Relaxed crystal structures

Cd32O30(O2)F (R-3m), no spin, relaxed in r2SCAN:
{"group": "R-3m", "cell": {"a": 13.391, "c": 16.488}, "sites": [["O", "6c", 0, 0, 0.044], ["F", "3b", 0, 0, 0.5], ["O", "9d", 0.5, 0, 0.5], ["O", "9e", 0.5, 0, 0], ["O", "18h", 0.0857, 0.9143, 0.1718], ["O", "18f", 0.2506, 0, 0], ["O", "18h", 0.9174, 0.0826, 0.3363], ["O", "18g", 0.2468, 0, 0.5], ["Cd", "18h", 0.9111, 0.0889, 0.0882], ["Cd", "18h", 0.0861, 0.9139, 0.414], ["Cd", "36i", 0.001, 0.2507, 0.2512], ["Cd", "6c", 0, 0, 0.2499], ["Cd", "18h", 0.1663, 0.8337, 0.0843]]}
